Relaxed structures from a DFT study of an O vacancy near the interface of amorphous HfO2 on amorphous InGaZn4O7

They can include metastable forms and reference structures, such as a clean host or a free molecule. Learned potentials proposed many of the starting structures, and made any amorphous part.

A periodic cell (Ga11Hf40In11O156Zn44, charge +1, net moment 1 μB), relaxed in r2SCAN:
262
Lattice="11 0 0 0 11 0 0 0 26.5684" pbc="T T T"
O 4.364 8.609 0.146
In 2.459 2.618 0.57
O 10.94 7.12 0.586
O 2.913 6.493 0.658
Zn 0.211 10.763 0.847
O 6.773 9.003 0.908
O 9.708 9.559 0.922
Zn 7.333 7.115 1.136
Zn 5.863 1.737 1.331
O 1.499 4.33 1.319
O 6.146 5.551 1.313
Zn 2.825 8.356 1.463
O 1.8 9.937 1.558
In 7.978 10.547 1.621
O 5.09 10.949 1.567
Zn 4.414 6.057 1.963
Zn 10.175 7.966 2.197
Zn 3.275 10.977 2.26
O 7.728 1.452 2.42
O 2.565 1.816 2.482
O 5.337 3.207 2.453
Zn 5.544 9.13 2.537
O 8.855 4.146 2.634
Ga 9.25 2.389 2.726
Zn 6.863 4.342 2.69
O 8.432 7.265 2.776
O 4.222 7.815 2.879
Zn 1.513 5.113 3.079
O 3.485 5.407 3.589
O 0.172 6.432 3.621
O 7.061 9.935 3.579
Zn 0.998 1.917 3.66
In 3.784 3.22 3.779
O 10.297 9.105 3.918
In 9.042 5.713 4.099
O 4.01 10.595 4.07
O 10.112 1.858 4.348
Zn 5.83 0.255 4.358
O 1.764 3.551 4.406
Zn 8.245 8.711 4.494
O 7.079 4.875 4.589
Ga 3.624 7.018 4.626
O 2.215 8.345 4.575
Zn 10.25 10.894 4.679
Ga 0.447 7.879 4.755
O 5.091 2.08 5.015
O 1.303 0.299 5.073
Ga 2.751 10.013 5.202
Zn 6.453 3.35 5.515
O 8.292 7.181 5.664
O 5.081 7.382 5.693
O 10.068 4.954 5.826
Zn 1.071 4.725 5.862
Zn 9.631 3.061 6.094
Zn 6.542 6.137 6.088
O 8.963 10.382 6.051
O 2.434 6.099 6.229
O 6.06 10.844 6.357
Ga 1.224 1.349 6.628
O 0.127 7.899 6.563
O 7.863 2.387 6.655
Zn 5.402 8.984 6.727
Zn 4.723 1.292 6.75
Ga 7.752 0.481 6.907
O 0.512 3.007 6.877
O 5.376 4.497 6.87
O 3.329 9.469 6.902
In 9.486 6.572 7.321
O 2.896 1.119 7.373
Zn 10.267 9.558 7.357
Zn 3.734 5.3 7.48
Zn 2.026 7.673 7.548
O 0.104 0.332 7.683
O 7.645 5.525 7.964
O 6.377 8.351 8.334
O 5.267 2.018 8.485
In 6.576 3.681 8.451
Ga 2.699 10.465 8.468
O 7.738 0.277 8.724
Zn 0.681 3.889 8.691
O 10.71 5.562 8.71
O 9.431 8.4 8.731
O 3.512 6.908 8.832
O 1.451 9.122 8.802
O 2.643 4.156 8.869
Zn 3.35 2.365 9.2
Ga 0.263 0.937 9.429
Zn 4.665 8.366 9.441
Zn 5.781 0.549 9.615
In 6.77 6.481 9.601
O 4.226 10.26 9.593
O 2.071 0.793 9.81
O 10.714 2.615 9.797
In 7.744 9.36 9.787
O 5.376 4.908 10.027
In 10.97 8.958 10.311
Zn 8.305 1.36 10.418
O 7.389 3.123 10.408
In 3.312 5.525 10.448
Ga 10.318 5.918 10.448
O 10.127 10.902 10.383
O 6.084 8.018 10.847
O 8.466 6.133 10.861
O 4.101 2.111 11.031
O 0.581 7.115 11.037
O 6.939 10.996 11.085
Zn 5.598 3.364 11.382
In 3.351 0.001 11.527
O 8.977 8.882 11.49
Zn 8.442 4.281 11.626
O 10.441 4.56 11.712
Zn 10.791 2.634 11.763
O 1.603 9.808 11.906
O 2.312 4.607 12.074
O 3.737 6.918 12.072
Zn 2.086 7.967 12.154
O 9.102 1.612 12.292
Zn 9.441 10.64 12.256
Zn 2.762 2.677 12.391
Zn 8.328 7.4 12.529
Ga 5.191 7.97 12.564
O 4.741 9.763 12.58
Zn 6.408 10.799 12.943
O 1.034 1.824 12.967
Zn 0.577 5.456 13.063
O 5.153 4.032 13.175
O 6.578 7.054 13.403
O 3.725 0.959 13.458
O 8.186 4.116 13.546
Zn 3.483 5.121 13.637
Zn 1.058 10.88 13.689
O 6.544 1.633 13.781
O 1.406 7.126 13.753
Ga 8.278 2.283 13.858
O 9.566 6.672 13.862
O 10.226 9.982 13.894
Zn 6.494 5.118 13.954
Zn 10.758 8.125 14.331
O 7.19 9.611 14.299
O 2.96 3.222 14.384
O 10.937 4.27 14.621
Zn 4.094 10.281 14.592
Hf 4.811 2.258 14.689
O 4.541 8.221 14.707
O 2.194 9.749 14.872
Hf 1.146 2.701 14.981
O 9.315 1.534 15.184
Hf 9.276 5.259 15.312
Hf 2.598 7.729 15.387
Hf 8.772 10.326 15.406
O 3.102 5.77 15.466
Hf 6.534 7.869 15.521
O 0.978 0.877 15.634
O 7.257 5.911 15.599
O 4.772 0.697 16.019
O 5.086 3.779 16.067
O 0.661 7.932 16.142
O 8.484 8.35 16.133
O 8.177 3.769 16.212
O 7.551 0.459 16.579
O 10.275 9.983 16.669
O 1.844 3.325 16.805
Hf 1.331 10.259 16.867
O 5.377 6.565 17.021
O 5.891 9.106 17.027
O 9.796 6.01 17.089
Hf 8.735 2.09 17.209
Hf 3.375 4.671 17.168
O 2.932 8.76 17.157
Hf 6.594 4.733 17.365
Hf 10.139 7.995 17.488
Hf 5.836 0.076 17.672
O 1.945 0.67 18.111
O 10.233 3.511 18.066
Hf 4.485 7.933 18.182
O 10.126 1.018 18.3
O 7.247 2.869 18.329
O 2.981 6.255 18.42
Hf 0.9 2.287 18.479
O 4.89 4.296 18.526
O 0.455 9.279 18.643
O 7.688 5.846 18.749
O 8.801 8.655 18.964
O 4.694 9.894 18.978
O 7.454 0.265 19.051
O 5.098 1.502 19.225
O 2.291 3.807 19.206
Hf 9.574 5.12 19.176
O 0.189 6.692 19.259
Hf 9.311 10.626 19.595
O 5.598 7.423 19.862
Hf 4.167 3.253 20.104
Hf 1.79 5.635 20.14
Hf 7.185 2.005 20.296
Hf 7.646 7.66 20.286
O 8.627 3.636 20.414
Hf 1.075 8.821 20.442
O 0.556 1.971 20.463
Hf 4.353 10.992 20.577
O 2.394 10.324 20.673
O 10.9 4.652 20.787
O 2.648 7.512 20.811
O 8.944 1.143 20.888
O 8.915 6.367 20.992
O 3.308 1.697 21.149
O 5.898 3.432 21.118
O 10.838 10.355 21.054
O 3.447 4.85 21.316
O 8.333 9.532 21.326
O 6.151 0.548 21.466
Hf 10.005 2.767 21.573
Hf 4.677 7.382 21.718
Hf 1.53 0.806 21.838
O 4.75 9.444 21.884
O 10.948 7.897 22.034
O 6.724 7.959 22.18
O 1.337 5.801 22.414
Hf 10.144 5.897 22.52
O 5.721 5.894 22.677
Hf 6.657 10.012 22.666
O 7.829 2.55 22.785
O 1.461 2.97 22.753
Hf 9.95 9.875 22.91
Hf 6.468 4.069 22.986
O 1.365 9.68 23.036
O 10.797 1.059 23.067
Hf 2.699 4.391 23.221
O 10.192 3.923 23.263
O 3.604 7.444 23.426
Hf 1.561 7.626 23.433
O 4.558 3.43 23.547
O 8.215 5.463 23.542
O 2.601 0.784 23.639
O 8.293 10.856 23.636
O 8.881 8.247 23.799
Hf 7.08 7.099 24.134
O 5.74 0.616 24.229
O 10.956 6.769 24.508
O 6.104 8.941 24.522
Hf 7.733 1.506 24.644
Hf 4.11 1.729 24.619
Hf 0.32 2.522 24.566
O 2.404 5.725 24.816
O 10.711 9.814 24.929
Zn 8.976 4.206 24.981
Hf 1.807 10.419 24.952
O 2.316 3.076 25.095
O 6.977 3.508 25.06
O 9.45 2.112 25.305
O 5.569 6.13 25.28
O 2.102 8.448 25.273
Hf 3.875 7.161 25.477
O 10.838 4.225 25.72
Hf 9.844 8.113 25.671
O 3.639 0.031 25.79
O 8.173 7.03 25.943
O 0.993 1.044 26.125
Hf 5.521 10.156 26.109
Zn 5.749 4.391 26.308
O 7.1 0.571 26.44
O 4.572 2.658 26.449
Hf 1.047 5.648 26.385

A periodic cell (Ga11Hf40In11O156Zn44, charge +2), relaxed in r2SCAN:
262
Lattice="11 0 0 0 11 0 0 0 26.5684" pbc="T T T"
O 4.342 8.591 0.162
In 2.479 2.584 0.545
O 10.947 7.089 0.597
O 2.904 6.457 0.677
O 6.772 8.923 0.873
O 9.719 9.543 0.938
Zn 0.217 10.779 0.987
Zn 7.344 7.051 1.097
Zn 5.82 1.716 1.316
O 1.48 4.268 1.314
O 6.156 5.514 1.318
Zn 2.802 8.312 1.478
O 1.807 9.908 1.638
In 7.948 10.483 1.567
O 5.142 10.894 1.564
Zn 4.413 6.017 1.959
Zn 10.169 7.923 2.171
Zn 3.334 10.915 2.234
O 7.681 1.404 2.338
O 2.757 1.801 2.431
O 5.399 3.192 2.465
Zn 5.551 9.052 2.486
Ga 9.165 2.338 2.56
O 8.931 4.072 2.683
Zn 6.873 4.371 2.727
O 8.442 7.159 2.761
O 10.503 1.131 2.896
O 4.223 7.766 2.89
Zn 1.542 5.026 3.069
O 7.067 9.884 3.54
Zn 1.2 1.779 3.575
O 3.494 5.346 3.592
O 0.206 6.295 3.711
In 3.844 3.187 3.786
O 10.292 8.944 3.898
O 3.987 10.627 4.091
In 9.085 5.673 4.153
Zn 5.834 0.173 4.376
O 1.759 3.434 4.406
Zn 8.208 8.587 4.361
Zn 10.305 10.79 4.44
O 7.13 4.862 4.612
Ga 3.622 6.98 4.636
O 2.219 8.333 4.558
Ga 0.481 7.792 4.776
O 5.149 2.059 5.026
O 1.244 0.3 5.053
Ga 2.735 9.999 5.201
Zn 6.449 3.368 5.551
O 8.3 7.194 5.665
O 5.08 7.365 5.699
Zn 1.073 4.695 5.824
O 10.071 5.004 5.928
O 9.086 10.628 5.936
Zn 6.558 6.15 6.117
O 2.421 6.082 6.165
O 6.101 10.828 6.361
Ga 1.199 1.36 6.617
O 0.154 7.948 6.578
Zn 4.734 1.268 6.748
Zn 9.526 3.344 6.699
O 7.853 2.457 6.771
Zn 5.36 8.95 6.802
Ga 7.782 0.511 6.897
O 0.471 3.02 6.899
O 5.375 4.504 6.874
O 3.319 9.474 6.898
O 2.888 1.119 7.315
Zn 10.259 9.642 7.277
Zn 3.742 5.353 7.446
In 9.487 6.671 7.359
Zn 2.041 7.71 7.562
O 0.132 0.35 7.711
O 7.654 5.54 7.959
O 6.319 8.344 8.389
O 5.25 2.02 8.485
In 6.52 3.718 8.502
Ga 2.715 10.494 8.472
O 7.753 0.281 8.706
Zn 0.736 3.939 8.737
O 10.678 5.562 8.711
O 3.514 6.909 8.74
O 9.413 8.491 8.669
O 1.484 9.154 8.836
O 2.662 4.183 8.878
Zn 3.367 2.395 9.209
Ga 0.292 0.98 9.444
Zn 5.792 0.55 9.602
In 6.78 6.527 9.604
O 4.232 10.274 9.611
Zn 4.596 8.335 9.658
O 2.103 0.854 9.79
O 10.708 2.659 9.778
In 7.729 9.388 9.806
O 5.387 4.957 10.055
In 10.943 9.006 10.266
Zn 8.321 1.384 10.418
O 7.389 3.148 10.422
In 3.317 5.589 10.425
O 10.129 10.966 10.381
Ga 10.334 5.948 10.458
O 8.486 6.146 10.851
O 6.257 8.09 10.911
O 4.097 2.176 11.05
O 0.588 7.168 10.982
O 6.956 0.047 11.08
Zn 5.605 3.394 11.416
In 3.371 0.056 11.536
O 9.031 8.912 11.472
Zn 8.47 4.308 11.626
O 3.771 7.366 11.557
O 10.498 4.593 11.715
Zn 10.78 2.658 11.761
O 1.588 9.93 11.922
Zn 2.053 8.069 12.09
O 2.444 4.743 12.153
O 9.112 1.639 12.301
Zn 9.489 10.669 12.26
Zn 2.766 2.735 12.41
Zn 8.319 7.438 12.504
Ga 5.208 8.043 12.576
O 4.788 9.848 12.607
Zn 6.463 10.839 12.948
O 1.042 1.894 12.965
Zn 0.625 5.481 13.074
O 5.165 4.037 13.219
O 6.572 7.047 13.385
O 3.725 1.007 13.461
O 8.212 4.136 13.54
O 1.467 7.166 13.688
Zn 1.079 10.911 13.694
O 6.567 1.652 13.81
Zn 3.506 5.016 13.823
O 9.567 6.696 13.847
Ga 8.299 2.306 13.875
Zn 6.523 5.132 13.947
O 10.24 9.999 13.901
Zn 10.774 8.136 14.294
O 7.212 9.602 14.285
O 2.945 3.2 14.433
O 10.955 4.31 14.622
O 4.536 8.16 14.605
Zn 4.101 10.302 14.567
Hf 4.822 2.247 14.713
O 2.225 9.762 14.876
Hf 1.115 2.703 15.003
O 9.347 1.556 15.192
Hf 9.284 5.282 15.306
Hf 2.601 7.737 15.364
Hf 8.787 10.322 15.41
O 3.058 5.772 15.538
Hf 6.548 7.868 15.505
O 0.982 0.863 15.617
O 7.265 5.917 15.598
O 4.777 0.68 16.016
O 5.059 3.781 16.089
O 0.657 7.92 16.098
O 8.487 8.35 16.134
O 8.182 3.779 16.206
O 7.561 0.46 16.572
O 10.286 9.978 16.676
O 1.815 3.316 16.826
Hf 1.346 10.253 16.861
O 5.379 6.56 17.015
O 5.869 9.102 16.987
O 9.801 6.007 17.096
O 2.939 8.737 17.14
Hf 8.741 2.097 17.206
Hf 3.352 4.653 17.231
Hf 6.587 4.729 17.361
Hf 10.156 7.988 17.481
Hf 5.841 0.06 17.668
O 1.943 0.664 18.107
O 10.227 3.503 18.075
Hf 4.484 7.913 18.178
O 10.12 1.009 18.303
O 7.239 2.855 18.319
Hf 0.888 2.272 18.495
O 2.99 6.253 18.47
O 4.892 4.286 18.55
O 0.491 9.247 18.623
O 7.683 5.836 18.75
O 7.445 0.241 19.047
O 8.816 8.636 18.961
O 4.702 9.875 18.969
O 5.091 1.486 19.224
O 2.295 3.798 19.213
Hf 9.57 5.112 19.183
O 0.196 6.677 19.276
Hf 9.302 10.611 19.591
O 5.59 7.405 19.866
Hf 4.166 3.232 20.119
Hf 1.784 5.621 20.17
Hf 7.179 1.986 20.283
Hf 7.643 7.641 20.276
O 8.62 3.618 20.414
Hf 1.067 8.8 20.438
O 0.549 1.952 20.476
Hf 4.347 10.967 20.572
O 2.388 10.303 20.676
O 10.89 4.634 20.804
O 8.933 1.123 20.886
O 2.628 7.496 20.865
O 8.914 6.352 20.99
O 10.83 10.332 21.047
O 5.899 3.408 21.125
O 3.309 1.672 21.167
O 3.45 4.831 21.332
O 8.323 9.51 21.317
O 6.146 0.526 21.46
Hf 9.99 2.746 21.582
Hf 4.675 7.356 21.724
Hf 1.524 0.783 21.848
O 4.746 9.419 21.877
O 10.941 7.875 22.041
O 6.723 7.929 22.175
O 1.333 5.775 22.43
Hf 10.141 5.879 22.52
O 5.714 5.872 22.705
Hf 6.652 9.987 22.652
O 7.842 2.529 22.79
O 1.457 2.945 22.759
Hf 9.946 9.847 22.905
Hf 6.471 4.044 22.985
O 1.349 9.667 23.047
O 10.784 1.039 23.076
Hf 2.695 4.364 23.23
O 10.19 3.895 23.282
O 3.609 7.432 23.444
Hf 1.568 7.614 23.425
O 8.212 5.44 23.523
O 4.559 3.405 23.556
O 8.286 10.829 23.624
O 2.573 0.758 23.664
O 8.877 8.22 23.802
Hf 7.077 7.071 24.129
O 5.729 0.584 24.219
O 10.966 6.748 24.515
O 6.091 8.907 24.514
Hf 7.739 1.474 24.634
Hf 4.106 1.696 24.604
Hf 0.303 2.499 24.573
O 2.41 5.697 24.83
O 10.691 9.797 24.926
Zn 8.963 4.199 24.98
Hf 1.772 10.399 24.98
O 2.304 3.052 25.092
O 6.991 3.487 25.061
O 9.444 2.07 25.345
O 5.57 6.118 25.308
O 2.089 8.431 25.282
Hf 3.869 7.137 25.486
O 10.814 4.201 25.738
Hf 9.854 8.089 25.663
O 3.628 0.02 25.811
O 8.201 6.967 25.927
Hf 5.506 10.124 26.082
O 0.98 1.024 26.192
Zn 5.75 4.364 26.298
O 7.101 0.503 26.402
O 4.592 2.635 26.435
Hf 1.042 5.613 26.383

A periodic cell (Ga11Hf40In11O156Zn44, charge +2), relaxed in r2SCAN:
262
Lattice="11 0 0 0 11 0 0 0 26.5684" pbc="T T T"
O 4.337 8.608 0.167
In 2.471 2.594 0.549
O 10.943 7.104 0.603
O 2.9 6.473 0.682
O 6.771 8.94 0.874
O 9.715 9.558 0.945
Zn 0.218 10.785 0.987
Zn 7.339 7.066 1.1
Zn 5.817 1.732 1.312
O 1.479 4.282 1.32
O 6.149 5.53 1.326
Zn 2.796 8.329 1.476
In 7.945 10.5 1.572
O 5.137 10.91 1.574
O 1.8 9.922 1.665
Zn 4.406 6.034 1.963
Zn 10.165 7.937 2.174
Zn 3.33 10.932 2.247
O 7.673 1.412 2.366
O 2.751 1.817 2.44
O 5.399 3.205 2.471
Zn 5.548 9.067 2.487
Ga 9.156 2.35 2.58
O 8.927 4.085 2.688
Zn 6.87 4.387 2.731
O 8.44 7.169 2.766
O 10.498 1.15 2.919
O 4.221 7.784 2.894
Zn 1.538 5.039 3.075
O 7.066 9.892 3.545
Zn 1.197 1.797 3.589
O 3.491 5.367 3.607
O 0.206 6.307 3.717
In 3.842 3.205 3.789
O 10.289 8.958 3.9
O 3.994 10.638 4.102
In 9.086 5.684 4.16
Zn 5.843 0.208 4.356
O 1.76 3.453 4.419
Zn 8.207 8.592 4.361
Zn 10.305 10.802 4.45
O 7.13 4.873 4.617
Ga 3.63 7.002 4.639
O 2.22 8.34 4.574
Ga 0.476 7.807 4.777
O 5.146 2.075 5.029
O 1.249 0.312 5.064
Ga 2.739 10.011 5.208
Zn 6.446 3.381 5.555
O 8.3 7.202 5.671
O 5.091 7.381 5.699
Zn 1.078 4.711 5.843
O 10.076 5.019 5.936
O 9.099 10.641 5.954
Zn 6.563 6.158 6.127
O 2.429 6.099 6.213
O 6.12 10.852 6.347
Ga 1.196 1.372 6.627
O 0.148 7.952 6.578
Zn 4.73 1.268 6.745
Zn 9.528 3.364 6.713
Zn 5.414 8.991 6.733
O 7.855 2.475 6.781
Ga 7.796 0.528 6.908
O 0.471 3.032 6.912
O 5.378 4.524 6.881
O 3.34 9.484 6.899
O 2.885 1.131 7.328
Zn 10.272 9.645 7.297
In 9.489 6.681 7.369
Zn 3.74 5.34 7.483
Zn 2.04 7.703 7.565
O 0.143 0.354 7.727
O 7.661 5.538 7.967
O 6.386 8.355 8.332
O 5.255 2.019 8.476
In 6.528 3.708 8.498
Ga 2.705 10.498 8.464
O 7.768 0.291 8.716
O 10.672 5.556 8.725
O 9.435 8.489 8.686
Zn 0.743 3.939 8.759
O 3.521 6.923 8.823
O 1.483 9.146 8.821
O 2.673 4.18 8.877
Zn 3.37 2.385 9.216
Ga 0.29 0.974 9.463
Zn 4.667 8.384 9.454
Zn 5.779 0.576 9.632
In 6.778 6.501 9.615
O 4.234 10.281 9.584
O 2.102 0.836 9.808
O 10.719 2.654 9.795
In 7.737 9.384 9.79
O 5.385 4.928 10.043
In 10.977 8.996 10.299
Zn 8.312 1.375 10.428
O 7.389 3.138 10.421
O 10.142 10.942 10.401
In 3.327 5.556 10.467
Ga 10.323 5.937 10.471
O 6.095 8.046 10.849
O 8.47 6.153 10.868
O 4.126 2.126 11.041
O 0.59 7.146 11.006
O 6.944 0.017 11.081
Zn 5.612 3.372 11.422
In 3.36 0.015 11.534
O 8.989 8.898 11.472
Zn 8.444 4.304 11.641
O 10.449 4.58 11.728
Zn 10.78 2.654 11.781
O 1.602 9.839 11.902
O 3.735 6.976 12.033
O 2.329 4.622 12.083
Zn 2.075 7.995 12.15
O 9.1 1.63 12.3
Zn 9.453 10.655 12.264
Zn 2.767 2.684 12.402
Zn 8.335 7.43 12.538
Ga 5.192 7.992 12.577
O 4.754 9.788 12.583
Zn 6.417 10.818 12.948
O 1.034 1.842 12.968
Zn 0.581 5.462 13.09
O 5.149 4.05 13.194
O 6.584 7.066 13.398
O 3.719 0.975 13.46
O 8.184 4.13 13.553
Zn 3.473 5.108 13.671
O 1.409 7.136 13.744
Zn 1.061 10.894 13.694
O 6.54 1.651 13.78
Ga 8.275 2.297 13.87
O 9.567 6.681 13.866
O 10.228 9.99 13.896
Zn 6.495 5.137 13.961
Zn 10.759 8.135 14.336
O 7.197 9.618 14.293
O 2.954 3.224 14.399
O 10.932 4.278 14.632
Zn 4.093 10.29 14.593
Hf 4.808 2.263 14.703
O 4.544 8.222 14.691
O 2.196 9.753 14.87
Hf 1.139 2.705 14.994
O 9.315 1.543 15.189
Hf 9.272 5.272 15.323
Hf 2.597 7.737 15.385
Hf 8.773 10.336 15.409
O 3.09 5.775 15.481
Hf 6.535 7.878 15.524
O 0.979 0.877 15.633
O 7.255 5.921 15.606
O 4.77 0.696 16.02
O 5.077 3.783 16.079
O 0.66 7.932 16.14
O 8.484 8.357 16.133
O 8.173 3.777 16.217
O 7.548 0.464 16.582
O 10.277 9.988 16.669
O 1.834 3.328 16.816
Hf 1.333 10.262 16.87
O 5.368 6.565 17.025
O 5.887 9.107 17.028
O 9.792 6.016 17.104
Hf 8.731 2.096 17.215
Hf 3.366 4.673 17.184
O 2.931 8.759 17.155
Hf 6.584 4.735 17.371
Hf 10.136 8.002 17.488
Hf 5.832 0.074 17.677
O 1.94 0.672 18.116
O 10.226 3.513 18.078
Hf 4.479 7.929 18.186
O 10.118 1.018 18.304
O 7.239 2.869 18.334
O 2.976 6.257 18.439
Hf 0.891 2.286 18.49
O 4.881 4.295 18.538
O 0.451 9.281 18.643
O 7.678 5.849 18.758
O 8.796 8.653 18.964
O 4.69 9.89 18.98
O 7.446 0.261 19.054
O 5.087 1.498 19.231
O 2.284 3.804 19.218
Hf 9.566 5.122 19.186
O 0.192 6.698 19.282
Hf 9.305 10.623 19.597
O 5.582 7.414 19.872
Hf 4.157 3.244 20.11
Hf 1.787 5.634 20.151
Hf 7.177 1.999 20.296
Hf 7.635 7.651 20.279
O 8.618 3.633 20.424
Hf 1.059 8.809 20.442
O 0.546 1.963 20.474
Hf 4.341 10.982 20.58
O 2.382 10.313 20.684
O 10.889 4.649 20.804
O 2.635 7.508 20.838
O 8.935 1.138 20.893
O 8.913 6.367 20.99
O 5.891 3.427 21.123
O 10.828 10.346 21.06
O 3.302 1.687 21.168
O 3.443 4.846 21.329
O 8.322 9.524 21.327
O 6.142 0.539 21.468
Hf 9.995 2.759 21.581
Hf 4.667 7.373 21.728
Hf 1.519 0.795 21.848
O 4.742 9.433 21.886
O 10.935 7.89 22.049
O 6.718 7.942 22.179
O 1.33 5.796 22.43
Hf 10.14 5.889 22.515
O 5.702 5.89 22.715
Hf 6.65 9.998 22.657
O 7.826 2.54 22.793
O 1.449 2.962 22.761
Hf 9.938 9.865 22.912
Hf 6.461 4.06 22.982
O 10.782 1.053 23.083
O 1.346 9.678 23.055
Hf 2.688 4.383 23.225
O 10.184 3.908 23.285
O 3.595 7.45 23.446
Hf 1.555 7.628 23.439
O 8.206 5.456 23.521
O 4.552 3.42 23.558
O 8.278 10.845 23.634
O 2.571 0.773 23.665
O 8.867 8.24 23.812
Hf 7.072 7.084 24.132
O 5.722 0.599 24.232
O 10.957 6.76 24.524
O 6.083 8.921 24.52
Hf 7.731 1.495 24.637
Hf 4.098 1.714 24.607
Hf 0.295 2.516 24.575
O 2.404 5.713 24.834
O 10.687 9.811 24.934
Zn 8.956 4.22 24.981
Hf 1.767 10.416 24.98
O 2.295 3.066 25.096
O 6.984 3.507 25.063
O 9.437 2.087 25.347
O 5.564 6.137 25.316
O 2.082 8.448 25.295
Hf 3.863 7.155 25.488
O 10.806 4.217 25.744
Hf 9.846 8.102 25.667
O 3.62 0.038 25.819
O 8.197 6.975 25.932
Hf 5.501 10.142 26.085
O 0.975 1.037 26.199
Zn 5.743 4.382 26.3
O 7.09 0.531 26.417
O 4.583 2.653 26.44
Hf 1.037 5.626 26.388
